Relaxed point defects in KTlO2 (R-3m)

Each is one defect in a periodic cell, named by the atoms that it adds and removes. Nearby atoms may have rearranged, and its site needn't be the most stable one. Unless it was free, the lattice is the bulk crystal's, which may come from another functional.

O in place of one K atom (K15O33Tl16, charge -2, atomic moments summing to 0.8 μB), loosely relaxed in r2SCAN:
64
Lattice="6.8974 -3.9822 -6.0993 0 7.9645 -6.0993 6.8974 3.9822 6.0993" pbc="T T T"
O 6.904 1.965 -10.146
O 5.14 5.008 -10.114
O 8.655 5 -10.14
Tl 5.183 2.996 -9.066
Tl 8.62 2.994 -9.066
Tl 3.449 5.979 -9.138
Tl 6.9 5.973 -9.062
O 6.904 3.985 -7.827
K 5.347 -1.292 -6.098
K 6.904 1.928 -6.069
K 3.457 1.987 -6.101
K 5.125 5.014 -6.068
K 8.688 5.016 -6.073
O 3.503 0.01 -4.303
O 10.3 0.013 -4.317
O 1.762 3.03 -4.315
O 12.046 3.027 -4.313
O 5.161 8.909 -4.319
O 8.645 8.917 -4.304
O 6.902 -0.025 -4.211
O 5.184 2.991 -4.237
O 8.624 2.993 -4.24
O 3.427 5.99 -4.218
O 6.906 5.968 -4.238
O 10.377 5.991 -4.212
Tl 8.636 0.985 -3.055
Tl 0.005 3.987 -3.059
Tl 3.437 3.985 -3.055
Tl 6.905 3.984 -3.054
Tl 10.37 3.985 -3.055
Tl 5.17 6.984 -3.057
Tl 8.636 6.984 -3.051
Tl 5.171 0.986 -3.048
O 3.426 1.982 -1.891
O 6.905 2.002 -1.867
O 10.376 1.98 -1.896
O 5.182 4.978 -1.871
O 8.624 4.976 -1.868
O 6.9 7.993 -1.893
O 5.159 -0.937 -1.783
O 8.643 -0.944 -1.798
O 1.758 4.941 -1.799
O 12.048 4.943 -1.799
O 3.503 7.958 -1.799
O 10.297 7.957 -1.785
K 3.118 0.006 -0.003
K 6.911 0.004 -0.002
K 10.703 0.006 -0.002
O 13.659 0.06 -0.006
K 1.556 2.704 -0.005
K 5.124 2.957 -0.037
K 8.689 2.954 -0.034
K 3.454 5.976 -0.006
K 6.902 6.037 -0.038
K 8.46 9.241 -0.005
K 5.343 9.256 -0.008
O 6.905 3.982 1.722
Tl 3.451 1.992 3.039
Tl 6.9 1.997 2.959
Tl 5.185 4.975 2.961
Tl 8.62 4.978 2.96
O 5.142 2.962 4.017
O 8.65 2.972 4.04
O 6.903 6.012 4.028

O in place of one Tl atom (K16O33Tl15, charge +1, atomic moments summing to 1.7 μB), loosely relaxed in r2SCAN:
64
Lattice="6.8974 -3.9822 -6.0993 0 7.9645 -6.0993 6.8974 3.9822 6.0993" pbc="T T T"
K 6.888 3.975 -12.15
O 6.931 1.991 -10.282
O 5.195 5.006 -10.288
O 8.63 4.979 -10.265
Tl 5.174 2.99 -9.118
Tl 8.636 2.972 -9.089
Tl 6.893 5.994 -9.088
Tl 10.344 5.97 -9.098
O 6.905 3.985 -7.925
K 8.57 -1.013 -6.066
K 1.726 4.964 -6.088
K 3.41 7.926 -6.068
K 6.907 2.06 -6.003
K 8.581 4.949 -5.994
K 5.241 4.951 -6.003
O 8.872 2.83 -4.355
O 3.356 -0.048 -4.265
O 1.636 2.931 -4.262
O 4.931 2.851 -4.297
O 12.141 2.932 -4.266
O 6.896 6.254 -4.336
O 8.611 9.042 -4.262
O 10.389 -0.045 -4.239
O 10.362 5.98 -4.227
O 5.16 9.008 -4.239
O 6.869 0.079 -4.147
O 3.508 5.906 -4.143
Tl 8.714 1.016 -3.177
Tl 10.376 3.914 -3.177
Tl 5.236 7.037 -3.168
Tl 8.587 7.021 -3.161
Tl 5.029 0.975 -3.146
Tl 3.362 3.865 -3.143
Tl 12.073 0.983 -3.021
Tl 13.773 3.965 -3.032
Tl 10.325 9.944 -3.031
Tl 6.892 9.957 -3.02
O 6.567 3.791 -2.438
O 5.156 -0.9 -1.858
O 8.603 -0.893 -1.873
O 6.675 2.519 -1.877
O 5.518 4.524 -1.868
O 1.791 4.911 -1.862
O 12.035 4.944 -1.878
O 3.527 7.895 -1.871
O 10.319 7.965 -1.876
O 3.409 1.968 -1.842
O 10.313 1.995 -1.841
O 8.768 5.052 -1.832
O 6.886 7.929 -1.836
K 6.899 0.17 -0.083
K 3.602 5.879 -0.086
K 10.353 0.016 0.021
K 8.602 3.011 -0.013
K 12.056 2.99 0.012
K 6.917 5.94 -0.008
K 10.314 5.962 -0.037
K 5.192 8.955 0.023
K 5.044 2.906 0.142
O 6.872 3.963 1.861
Tl 8.557 4.938 3.072
O 5.161 2.976 4.272
O 8.6 2.975 4.276
O 6.876 5.961 4.274

O in place of one Tl atom (K16O33Tl15, charge -1), loosely relaxed in r2SCAN:
64
Lattice="6.8974 -3.9822 -6.0993 0 7.9645 -6.0993 6.8974 3.9822 6.0993" pbc="T T T"
K 6.9 3.981 -12.164
O 6.968 2.01 -10.332
O 5.225 5.02 -10.332
O 8.66 4.995 -10.295
Tl 5.194 2.997 -9.142
Tl 10.342 5.961 -9.071
O 6.941 4.007 -7.949
K 8.562 -0.99 -6.09
K 3.429 7.906 -6.09
K 6.912 2.084 -6.005
K 5.265 4.94 -6.004
K 8.597 4.957 -5.977
O 8.866 2.817 -4.395
O 6.89 6.27 -4.41
O 3.354 -0.071 -4.269
O 4.924 2.84 -4.343
O 1.62 2.937 -4.267
O 10.431 6.017 -4.304
O 6.9 0.049 -4.195
O 10.367 -0.034 -4.2
O 12.078 2.967 -4.225
O 3.501 5.943 -4.195
O 5.157 8.985 -4.207
O 8.614 8.975 -4.228
Tl 8.681 1.047 -3.163
Tl 5.26 6.97 -3.162
Tl 5.062 1.027 -3.129
Tl 3.424 3.869 -3.127
Tl 10.294 3.997 -3.096
Tl 8.611 6.913 -3.101
Tl 6.899 -1.958 -3.014
Tl 12.05 1.006 -3.015
Tl 13.787 3.975 -3.05
Tl 1.757 6.952 -3.015
Tl 6.897 9.927 -3.021
Tl 10.336 9.95 -3.049
O 6.545 3.748 -2.194
O 5.173 -0.899 -1.873
O 8.598 -0.898 -1.86
O 1.813 4.928 -1.872
O 12.16 4.997 -1.87
O 8.86 5.115 -1.885
O 3.519 7.89 -1.858
O 10.407 8.031 -1.87
O 3.325 1.921 -1.835
O 10.292 1.985 -1.82
O 5.338 4.503 -1.786
O 6.865 7.915 -1.824
O 6.518 2.385 -1.745
K 6.901 0.204 -0.084
K 8.548 3.102 -0.113
K 3.625 5.878 -0.08
K 6.961 5.853 -0.11
K 10.348 5.974 -0.072
K 10.341 0.042 0.032
K 12.034 3.037 -0.004
K 5.212 8.93 0.032
K 8.646 8.898 -0.008
K 4.974 2.891 0.193
O 6.856 3.955 1.871
Tl 8.556 4.937 3.053
O 5.156 2.973 4.286
O 8.577 2.951 4.28
O 6.846 5.955 4.28

O in place of one Tl atom (K16O33Tl15, charge -3), loosely relaxed in r2SCAN:
64
Lattice="6.8974 -3.9822 -6.0993 0 7.9645 -6.0993 6.8974 3.9822 6.0993" pbc="T T T"
O 6.897 2.009 -10.378
O 5.182 4.984 -10.375
O 8.606 4.983 -10.372
Tl 10.334 5.971 -9.138
O 6.892 3.99 -7.963
K 3.467 2.034 -6.095
K 10.314 2.036 -6.09
K 6.895 2.081 -5.987
K 5.245 4.952 -5.971
K 8.541 4.957 -5.971
O 3.409 -0.041 -4.255
O 6.892 -0.034 -4.293
O 4.999 2.877 -4.314
O 8.786 2.893 -4.307
O 3.396 5.995 -4.315
O 10.397 6.002 -4.32
O 6.892 6.22 -4.341
O 10.363 -0.034 -4.242
O 1.697 2.976 -4.234
O 12.098 2.976 -4.237
O 5.147 8.985 -4.231
O 8.632 8.986 -4.237
Tl 6.892 -1.983 -3.057
Tl 5.144 1.037 -3.123
Tl 8.639 1.048 -3.118
Tl 12.072 1.007 -3.052
Tl 10.251 3.999 -3.052
Tl 5.202 6.912 -3.068
Tl 8.584 6.909 -3.072
Tl 1.733 6.957 -3.055
Tl 12.058 6.962 -3.059
Tl 3.554 3.993 -3.044
Tl 6.892 9.942 -3.047
Tl 10.344 9.951 -3.047
O 5.173 -0.989 -1.875
O 8.604 -0.989 -1.869
O 1.676 4.983 -1.868
O 12.114 4.985 -1.873
O 3.392 8.02 -1.864
O 10.391 8.019 -1.869
O 6.89 1.786 -1.756
O 3.406 1.962 -1.834
O 10.386 1.97 -1.832
O 6.832 3.228 -1.811
O 4.881 5.185 -1.785
O 8.91 5.179 -1.792
O 6.895 8.009 -1.827
K 6.893 5.763 -0.228
K 8.645 3.042 -0.076
K 3.473 -0.001 -0.007
K 6.887 0.039 0.015
K 10.308 0.006 -0.009
K 1.727 3.018 -0.023
K 5.101 3.034 -0.035
K 12.056 3.02 -0.024
K 5.163 8.901 -0.011
K 8.627 8.9 -0.008
K 6.893 11.939 -0.002
O 6.89 3.969 1.875
Tl 8.612 4.987 3.042
Tl 6.898 7.967 3.034
O 5.171 2.997 4.265
O 8.612 2.996 4.263
O 6.895 5.962 4.272

O in place of one Tl atom (K16O33Tl15, charge -2, atomic moments summing to 0.9 μB), loosely relaxed in r2SCAN:
64
Lattice="6.8974 -3.9822 -6.0993 0 7.9645 -6.0993 6.8974 3.9822 6.0993" pbc="T T T"
O 6.893 2.014 -10.357
O 5.184 5.003 -10.349
O 8.601 5.002 -10.349
O 6.891 4.014 -7.954
K 3.458 7.96 -6.089
K 10.324 7.962 -6.089
K 13.789 7.956 -6.09
K 6.892 2.088 -6.01
K 5.232 4.95 -5.978
K 8.553 4.952 -5.98
O 6.893 6.238 -4.366
O 3.382 -0.06 -4.266
O 10.4 -0.058 -4.264
O 6.892 0.019 -4.257
O 4.977 2.84 -4.305
O 8.807 2.843 -4.305
O 3.401 5.987 -4.294
O 10.387 5.987 -4.295
O 1.685 2.962 -4.226
O 12.102 2.961 -4.226
O 5.158 8.982 -4.236
O 8.626 8.983 -4.237
Tl 5.09 1.006 -3.168
Tl 8.692 1.007 -3.168
Tl 3.507 3.978 -3.057
Tl 10.277 3.978 -3.058
Tl 13.79 3.984 -3.053
Tl 5.212 6.893 -3.079
Tl 8.574 6.894 -3.08
Tl 6.892 -1.969 -3.048
Tl 1.727 6.964 -3.049
Tl 12.058 6.964 -3.049
Tl 3.454 9.938 -3.039
Tl 6.892 9.921 -3.038
Tl 10.328 9.938 -3.04
O 5.18 -0.916 -1.893
O 8.601 -0.916 -1.893
O 6.882 3.392 -1.92
O 1.678 4.985 -1.863
O 12.104 4.985 -1.864
O 3.405 8.004 -1.865
O 10.378 8.004 -1.865
O 3.433 1.95 -1.83
O 6.894 1.994 -1.758
O 10.349 1.951 -1.83
O 4.937 5.091 -1.819
O 8.839 5.087 -1.824
O 6.892 7.973 -1.82
K 6.892 5.808 -0.168
K 6.892 0.086 -0.017
K 1.722 3.01 -0.024
K 5.125 3.031 -0.008
K 8.652 3.034 -0.011
K 12.06 3.01 -0.024
K 3.454 6.005 -0.023
K 10.328 6.004 -0.025
K 5.167 8.909 -0.001
K 8.617 8.91 0.001
O 6.892 3.96 1.875
Tl 5.183 4.976 3.063
Tl 8.6 4.976 3.061
O 5.169 2.986 4.269
O 8.611 2.986 4.269
O 6.891 5.957 4.28

K in place of one O atom (K17O31Tl16, charge +1), loosely relaxed in r2SCAN:
64
Lattice="6.8974 -3.9822 -6.0993 0 7.9645 -6.0993 6.8974 3.9822 6.0993" pbc="T T T"
O 6.899 1.976 -10.337
O 5.171 4.985 -10.339
O 8.643 4.992 -10.343
Tl 5.198 2.995 -9.121
Tl 8.596 3.006 -9.103
Tl 6.908 5.955 -9.131
K 6.913 1.328 -6.104
K 6.875 3.999 -6.142
K 4.555 5.337 -6.11
K 9.211 5.302 -6.102
O 5.211 3.011 -4.361
O 8.582 3.011 -4.367
O 6.898 5.928 -4.364
O 3.457 0.011 -4.286
O 10.35 0.014 -4.282
O 1.737 2.983 -4.284
O 12.065 2.986 -4.283
O 5.187 8.955 -4.285
O 8.622 8.954 -4.286
O 6.904 -0.109 -4.171
O 3.341 6.037 -4.157
O 10.45 6.028 -4.168
Tl 5.17 0.998 -3.092
Tl 8.633 0.998 -3.09
Tl 3.447 3.979 -3.089
Tl 10.353 3.976 -3.089
Tl 5.178 6.975 -3.089
Tl 8.621 6.973 -3.092
Tl 6.901 3.982 -3.041
O 5.148 -0.983 -1.871
O 8.66 -0.984 -1.864
O 3.47 2 -1.918
O 6.901 1.989 -1.921
O 10.332 2.001 -1.917
O 1.727 4.931 -1.86
O 12.079 4.942 -1.86
O 5.177 4.976 -1.921
O 8.627 4.976 -1.922
O 6.903 7.941 -1.921
O 3.49 7.988 -1.865
O 10.326 7.982 -1.872
K 0.008 0 0
K 6.903 0.027 -0.049
K 3.403 0.12 -0.025
K 10.402 0.105 -0.028
K 1.8 2.892 -0.028
K 12.009 2.893 -0.028
K 5.195 2.998 -0.037
K 8.609 2.996 -0.039
K 3.477 5.961 -0.048
K 6.9 5.953 -0.038
K 10.325 5.959 -0.048
K 8.495 8.949 -0.021
K 5.298 8.952 -0.023
O 6.905 3.983 1.825
Tl 3.476 2.003 2.999
Tl 6.904 1.996 3.008
Tl 10.331 2.003 2.993
Tl 5.184 4.976 3.01
Tl 8.623 4.975 3.01
Tl 6.903 7.941 3.003
O 5.181 2.988 4.218
O 8.63 2.984 4.221
O 6.902 5.97 4.22

K in place of one O atom (K17O31Tl16, charge +3), loosely relaxed in r2SCAN:
64
Lattice="6.8974 -3.9822 -6.0993 0 7.9645 -6.0993 6.8974 3.9822 6.0993" pbc="T T T"
O 6.901 2.097 -10.274
O 5.272 4.923 -10.277
O 8.535 4.925 -10.276
Tl 6.901 0.007 -9.122
Tl 3.461 5.969 -9.123
Tl 10.344 5.971 -9.123
K 6.88 4.007 -7.603
K 6.904 1.782 -5.964
K 8.817 5.084 -5.961
K 4.976 5.095 -5.949
O 6.902 0.099 -4.31
O 5.191 2.997 -4.282
O 8.614 2.995 -4.28
O 3.524 5.931 -4.297
O 10.269 5.925 -4.305
O 6.901 5.957 -4.283
O 3.491 -0.01 -4.19
O 10.316 -0.009 -4.19
O 1.739 3.021 -4.19
O 12.066 3.021 -4.19
O 5.153 8.934 -4.19
O 8.654 8.933 -4.191
Tl 6.903 -1.741 -3.322
Tl 11.863 6.844 -3.315
Tl 1.933 6.85 -3.3
Tl 6.901 3.984 -3.077
Tl 1.721 0.99 -3.031
Tl 5.151 1.04 -3.029
Tl 8.652 1.04 -3.029
Tl 3.475 3.94 -3.027
Tl 10.327 3.939 -3.027
Tl 5.226 6.971 -3.028
Tl 8.576 6.971 -3.029
Tl 6.903 9.965 -3.031
O 5.274 -1.09 -1.89
O 8.53 -1.087 -1.89
O 6.901 1.978 -1.891
O 5.164 4.987 -1.89
O 8.637 4.987 -1.891
O 1.694 5.103 -1.885
O 12.105 5.105 -1.888
O 3.328 7.932 -1.887
O 10.48 7.929 -1.888
O 3.46 1.996 -1.842
O 10.342 1.996 -1.843
O 6.901 7.957 -1.844
K 3.488 0.043 -0.044
K 6.902 0.034 0.013
K 10.313 0.042 -0.047
K 1.784 2.999 -0.047
K 5.198 2.999 0.031
K 8.608 3 0.033
K 12.02 2.997 -0.048
K 3.483 5.956 0.014
K 6.904 5.951 0.032
K 10.323 5.957 0.013
K 5.195 8.906 -0.047
K 8.605 8.908 -0.044
O 6.903 3.981 1.896
Tl 5.186 4.973 3.069
O 5.154 2.974 4.253
O 8.65 2.974 4.253
O 6.902 5.999 4.253
K 6.902 3.981 6.039

K in place of one O atom (K17O31Tl16, charge +2, atomic moments summing to 0.8 μB), relaxed in r2SCAN:
64
Lattice="6.8974 -3.9822 -6.0993 0 7.9645 -6.0993 6.8974 3.9822 6.0993" pbc="T T T"
O 6.901 2.034 -10.279
O 5.215 4.957 -10.283
O 8.593 4.96 -10.283
K 6.883 3.994 -6.187
K 6.908 1.329 -6.117
K 4.576 5.326 -6.123
K 9.204 5.305 -6.115
O 5.217 3.013 -4.379
O 8.581 3.013 -4.382
O 6.899 5.925 -4.38
O 3.461 -0.001 -4.269
O 10.344 0.001 -4.267
O 1.73 2.994 -4.267
O 12.073 2.995 -4.266
O 5.174 8.956 -4.268
O 8.633 8.955 -4.269
O 6.903 -0.081 -4.191
O 3.376 6.017 -4.183
O 10.423 6.013 -4.19
Tl 6.904 -1.94 -3.06
Tl 5.168 1.015 -3.098
Tl 8.635 1.015 -3.096
Tl 3.463 3.966 -3.095
Tl 6.901 3.983 -3.056
Tl 10.338 3.966 -3.095
Tl 12.031 6.943 -3.055
Tl 5.197 6.968 -3.095
Tl 8.605 6.967 -3.097
Tl 1.769 6.948 -3.046
O 5.172 -0.994 -1.882
O 8.632 -0.996 -1.877
O 3.473 2.002 -1.918
O 6.901 1.99 -1.934
O 10.329 2.003 -1.917
O 1.728 4.966 -1.875
O 5.176 4.978 -1.933
O 8.627 4.978 -1.933
O 12.077 4.971 -1.875
O 6.902 7.941 -1.919
O 3.461 7.971 -1.878
O 10.347 7.968 -1.882
K 6.902 0.044 -0.038
K 3.408 0.125 -0.022
K 10.395 0.114 -0.024
K 1.808 2.892 -0.024
K 11.998 2.892 -0.024
K 5.205 3.004 -0.036
K 8.599 3.002 -0.037
K 6.9 5.943 -0.036
K 3.491 5.953 -0.036
K 10.312 5.953 -0.036
K 5.301 8.943 -0.021
K 8.495 8.941 -0.019
O 6.903 3.983 1.847
Tl 3.481 2.008 3.015
Tl 6.903 1.997 3.02
Tl 10.325 2.007 3.01
Tl 5.183 4.976 3.021
Tl 8.622 4.975 3.021
Tl 6.902 7.935 3.018
O 5.174 2.985 4.234
O 8.634 2.983 4.234
O 6.902 5.978 4.235
K 6.904 3.983 6.087

K in place of one Tl atom (K17O32Tl15, charge -2), loosely relaxed in r2SCAN:
64
Lattice="6.8974 -3.9822 -6.0993 0 7.9645 -6.0993 6.8974 3.9822 6.0993" pbc="T T T"
O 6.898 2.001 -10.365
O 5.184 4.97 -10.365
O 8.612 4.97 -10.365
O 6.896 3.982 -7.951
K 6.899 2.019 -6.038
K 5.198 4.962 -6.038
K 8.598 4.964 -6.04
O 6.898 -0.038 -4.279
O 4.966 2.867 -4.323
O 8.828 2.867 -4.323
O 3.417 5.99 -4.278
O 10.38 5.991 -4.279
O 6.899 6.211 -4.324
O 3.425 -0.03 -4.239
O 10.37 -0.03 -4.239
O 1.688 2.98 -4.239
O 12.108 2.98 -4.239
O 5.16 8.992 -4.238
O 8.636 8.993 -4.239
Tl 6.897 -1.99 -3.056
Tl 1.727 0.996 -3.051
Tl 5.184 1.016 -3.053
Tl 8.61 1.015 -3.053
Tl 12.067 0.996 -3.051
Tl 3.471 3.98 -3.052
K 6.897 3.981 -3.052
Tl 10.323 3.981 -3.052
Tl 5.185 6.947 -3.052
Tl 8.61 6.948 -3.052
Tl 1.726 6.967 -3.055
Tl 12.068 6.967 -3.055
Tl 6.897 9.95 -3.051
O 5.159 -1.031 -1.868
O 8.634 -1.03 -1.868
O 1.686 4.983 -1.867
O 12.107 4.983 -1.867
O 3.424 7.992 -1.867
O 10.369 7.993 -1.867
O 6.896 1.751 -1.781
O 3.414 1.972 -1.825
O 10.378 1.973 -1.826
O 4.965 5.095 -1.781
O 8.828 5.096 -1.781
O 6.897 8 -1.825
K 5.194 2.998 -0.066
K 8.596 2.998 -0.067
K 6.897 5.942 -0.067
K 3.474 -0.003 -0.004
K 6.897 -0.002 -0.003
K 10.321 -0.001 -0.004
K 1.735 3.008 -0.003
K 12.057 3.009 -0.003
K 3.449 5.974 -0.003
K 10.347 5.972 -0.003
K 5.16 8.937 -0.004
K 8.635 8.936 -0.003
O 6.898 3.98 1.845
Tl 3.448 1.99 3.046
Tl 10.346 1.99 3.046
Tl 6.897 7.963 3.046
O 5.182 2.991 4.257
O 8.61 2.991 4.258
O 6.896 5.96 4.258
K 6.897 3.981 6.096

K in place of one Tl atom (K17O32Tl15, charge -1, atomic moments summing to 0.9 μB), relaxed in r2SCAN:
64
Lattice="6.8974 -3.9822 -6.0993 0 7.9645 -6.0993 6.8974 3.9822 6.0993" pbc="T T T"
O 6.899 1.999 -10.36
O 5.179 4.97 -10.357
O 8.618 4.969 -10.358
O 6.896 3.984 -7.955
K 6.897 2.008 -6.055
K 1.733 4.963 -6.098
K 8.604 4.964 -6.052
K 5.196 4.961 -6.048
O 6.897 -0.035 -4.272
O 4.968 2.858 -4.309
O 8.826 2.862 -4.311
O 3.431 5.985 -4.272
O 10.368 5.988 -4.272
O 6.9 6.219 -4.303
O 3.432 -0.035 -4.234
O 10.364 -0.033 -4.234
O 1.691 2.98 -4.234
O 12.103 2.981 -4.233
O 5.158 8.989 -4.232
O 8.641 8.988 -4.232
Tl 6.898 -1.996 -3.066
Tl 5.176 1.001 -3.058
Tl 8.617 1.001 -3.057
Tl 3.46 3.98 -3.053
K 6.897 3.982 -3.051
Tl 10.335 3.982 -3.052
Tl 1.725 6.964 -3.062
Tl 12.073 6.965 -3.062
Tl 1.722 0.997 -3.044
Tl 12.069 0.997 -3.045
Tl 5.177 6.961 -3.048
Tl 8.618 6.961 -3.048
Tl 6.896 9.958 -3.039
O 5.154 -1.026 -1.874
O 8.636 -1.027 -1.874
O 1.691 4.981 -1.873
O 12.104 4.982 -1.872
O 3.43 7.995 -1.872
O 10.363 7.998 -1.872
O 6.894 1.742 -1.802
O 3.426 1.974 -1.834
O 10.363 1.977 -1.833
O 4.968 5.101 -1.793
O 8.827 5.105 -1.794
O 6.897 7.997 -1.833
K 5.19 2.998 -0.053
K 8.599 3.001 -0.057
K 3.463 -0.002 -0.002
K 6.897 -0.002 -0.003
K 10.33 -0.001 -0.005
K 1.731 2.999 -0.007
K 12.062 2.999 -0.008
K 3.447 5.973 -0.003
K 6.897 5.955 -0.05
K 10.347 5.973 -0.003
K 5.165 8.945 0
O 6.898 3.978 1.849
Tl 3.448 1.99 3.046
Tl 10.346 1.99 3.046
Tl 6.897 7.963 3.046
O 5.176 2.993 4.251
O 8.616 2.991 4.25
O 6.895 5.963 4.253
K 6.897 3.981 6.096

Tl in place of one O atom (K16O31Tl17, charge +1), loosely relaxed in r2SCAN:
64
Lattice="6.8974 -3.9822 -6.0993 0 7.9645 -6.0993 6.8974 3.9822 6.0993" pbc="T T T"
K 6.898 3.959 -12.16
O 6.9 1.946 -10.321
O 5.139 4.824 -10.26
O 8.655 4.831 -10.265
Tl 3.466 5.957 -9.128
Tl 10.335 5.961 -9.13
Tl 6.856 4.305 -8.398
K 6.894 2.034 -6.156
K 5.185 -1.037 -6.071
K 8.714 5.05 -6.063
K 5.063 5.051 -6.043
O 6.904 0.301 -4.44
O 10.244 5.877 -4.35
O 5.156 3.019 -4.274
O 8.639 3.02 -4.278
O 3.538 5.887 -4.338
O 6.894 5.96 -4.273
O 3.443 -0.008 -4.244
O 10.361 -0.005 -4.247
O 1.733 2.954 -4.239
O 12.067 2.952 -4.242
O 5.168 8.932 -4.207
O 8.629 8.932 -4.207
Tl 1.976 6.734 -3.205
Tl 11.8 6.702 -3.206
Tl 6.921 -1.283 -3.114
Tl 6.896 3.984 -3.065
Tl 5.066 1.115 -3.039
Tl 8.739 1.123 -3.04
Tl 3.455 3.918 -3.035
Tl 10.336 3.91 -3.037
Tl 5.221 6.962 -3.039
Tl 8.564 6.962 -3.039
Tl 6.899 9.946 -3.034
O 6.899 2 -1.902
O 1.737 4.927 -1.87
O 12.05 4.903 -1.865
O 5.166 4.971 -1.888
O 8.624 4.969 -1.89
O 3.441 7.886 -1.864
O 10.343 7.878 -1.865
O 5.009 -0.816 -1.806
O 8.803 -0.802 -1.803
O 3.393 2.019 -1.817
O 10.408 2.017 -1.815
O 6.893 7.933 -1.836
K 6.9 0.04 0.018
K 3.39 0.052 0.019
K 10.41 0.053 0.024
K 1.721 2.954 0.02
K 5.182 2.966 0.016
K 8.62 2.966 0.018
K 3.457 5.93 -0.005
K 6.898 5.924 0.005
K 10.338 5.926 -0.004
K 5.181 8.895 -0.042
K 8.61 8.897 -0.038
O 6.902 3.949 1.85
Tl 5.198 4.933 3.05
Tl 6.899 7.894 3.039
Tl 8.605 4.932 3.051
O 5.187 2.953 4.246
O 8.614 2.951 4.247
O 6.901 5.934 4.248

Tl in place of one O atom (K16O31Tl17, charge +3), loosely relaxed in r2SCAN:
64
Lattice="6.8974 -3.9822 -6.0993 0 7.9645 -6.0993 6.8974 3.9822 6.0993" pbc="T T T"
O 6.901 2.147 -10.131
O 5.315 4.9 -10.136
O 8.488 4.899 -10.133
Tl 6.9 -0.022 -9.107
Tl 3.437 5.981 -9.111
Tl 10.365 5.981 -9.108
Tl 6.9 3.994 -8.413
K 6.9 1.954 -6.073
K 5.139 5.002 -6.065
K 8.662 5.002 -6.066
K 0.005 7.961 -6.094
O 6.902 0.203 -4.397
O 3.616 5.872 -4.39
O 10.185 5.871 -4.391
O 5.186 2.993 -4.27
O 8.616 2.992 -4.27
O 6.9 5.961 -4.269
O 3.472 -0.014 -4.194
O 10.332 -0.015 -4.193
O 1.725 3.007 -4.193
O 12.078 3.005 -4.193
O 5.155 8.949 -4.194
O 8.647 8.949 -4.195
Tl 6.9 -1.485 -3.222
Tl 2.156 6.716 -3.208
Tl 11.647 6.716 -3.211
Tl 6.9 3.982 -3.063
Tl 1.709 0.982 -3.016
Tl 5.116 1.086 -3.04
Tl 8.685 1.086 -3.04
Tl 3.499 3.886 -3.039
Tl 10.302 3.885 -3.04
Tl 5.281 6.974 -3.04
Tl 8.52 6.973 -3.041
Tl 6.901 9.975 -3.017
O 5.206 -0.962 -1.878
O 8.594 -0.961 -1.878
O 6.899 1.978 -1.899
O 1.77 4.982 -1.873
O 5.164 4.984 -1.898
O 8.635 4.984 -1.899
O 12.029 4.982 -1.874
O 3.466 7.921 -1.876
O 10.336 7.92 -1.879
O 3.436 1.982 -1.821
O 10.364 1.982 -1.822
O 6.901 7.979 -1.825
K 3.476 0.036 -0.017
K 6.9 0.049 0.028
K 10.327 0.035 -0.018
K 1.774 2.987 -0.017
K 5.197 2.997 0.028
K 8.606 2.998 0.028
K 12.029 2.988 -0.019
K 3.494 5.947 0.03
K 6.902 5.947 0.028
K 10.307 5.949 0.029
K 5.2 8.918 -0.016
K 8.603 8.918 -0.017
O 6.902 3.979 1.9
Tl 5.196 4.964 3.084
O 5.165 2.978 4.278
O 8.637 2.977 4.277
O 6.901 5.983 4.279

Tl in place of one O atom (K16O31Tl17, charge -1, atomic moments summing to 1.7 μB), loosely relaxed in r2SCAN:
64
Lattice="6.8974 -3.9822 -6.0993 0 7.9645 -6.0993 6.8974 3.9822 6.0993" pbc="T T T"
K 6.898 3.979 -12.18
O 6.908 1.856 -10.463
O 5.069 5.039 -10.452
O 8.733 5.032 -10.455
Tl 6.905 4.049 -7.628
K 3.48 2.001 -6.143
K 6.9 7.917 -6.149
K 6.898 1.68 -5.96
K 4.869 5.137 -5.941
K 8.931 5.141 -5.932
O 3.437 0.031 -4.276
O 10.367 0.029 -4.279
O 1.758 2.959 -4.272
O 12.051 2.956 -4.277
O 5.208 8.943 -4.267
O 8.592 8.945 -4.269
O 6.902 0.024 -4.215
O 5.162 2.985 -4.247
O 8.642 2.983 -4.249
O 3.455 5.974 -4.197
O 6.902 5.982 -4.249
O 10.354 5.976 -4.195
Tl 6.9 -1.823 -3.161
Tl 1.825 6.889 -3.176
Tl 11.975 6.887 -3.153
Tl 6.902 3.982 -3.085
Tl 5.124 1.021 -3.01
Tl 8.679 1.02 -3.011
Tl 3.442 3.934 -3.002
Tl 10.362 3.931 -3.004
Tl 5.209 6.994 -3.01
Tl 8.591 6.994 -3.01
O 6.9 2.006 -1.876
O 5.188 4.971 -1.869
O 8.612 4.97 -1.871
O 5.06 -0.903 -1.84
O 8.741 -0.902 -1.841
O 3.427 1.983 -1.824
O 10.374 1.979 -1.826
O 12.059 4.843 -1.839
O 1.739 4.861 -1.842
O 3.55 8.003 -1.839
O 6.897 7.974 -1.83
O 10.235 8.008 -1.835
K 3.433 0.03 -0.019
K 10.369 0.03 -0.014
K 1.744 2.962 -0.016
K 5.185 2.98 -0.001
K 8.62 2.98 -0.002
K 12.057 2.958 -0.015
K 3.425 5.984 -0.044
K 6.904 5.963 0.001
K 5.205 8.946 -0.023
K 8.593 8.945 -0.027
O 6.903 3.976 1.815
Tl 3.459 1.996 3.025
Tl 6.9 1.999 3.021
Tl 10.341 1.996 3.025
Tl 5.188 4.966 3.02
Tl 8.614 4.967 3.021
Tl 6.9 7.944 3.019
O 5.197 2.989 4.221
O 8.602 2.99 4.22
O 6.902 5.943 4.22
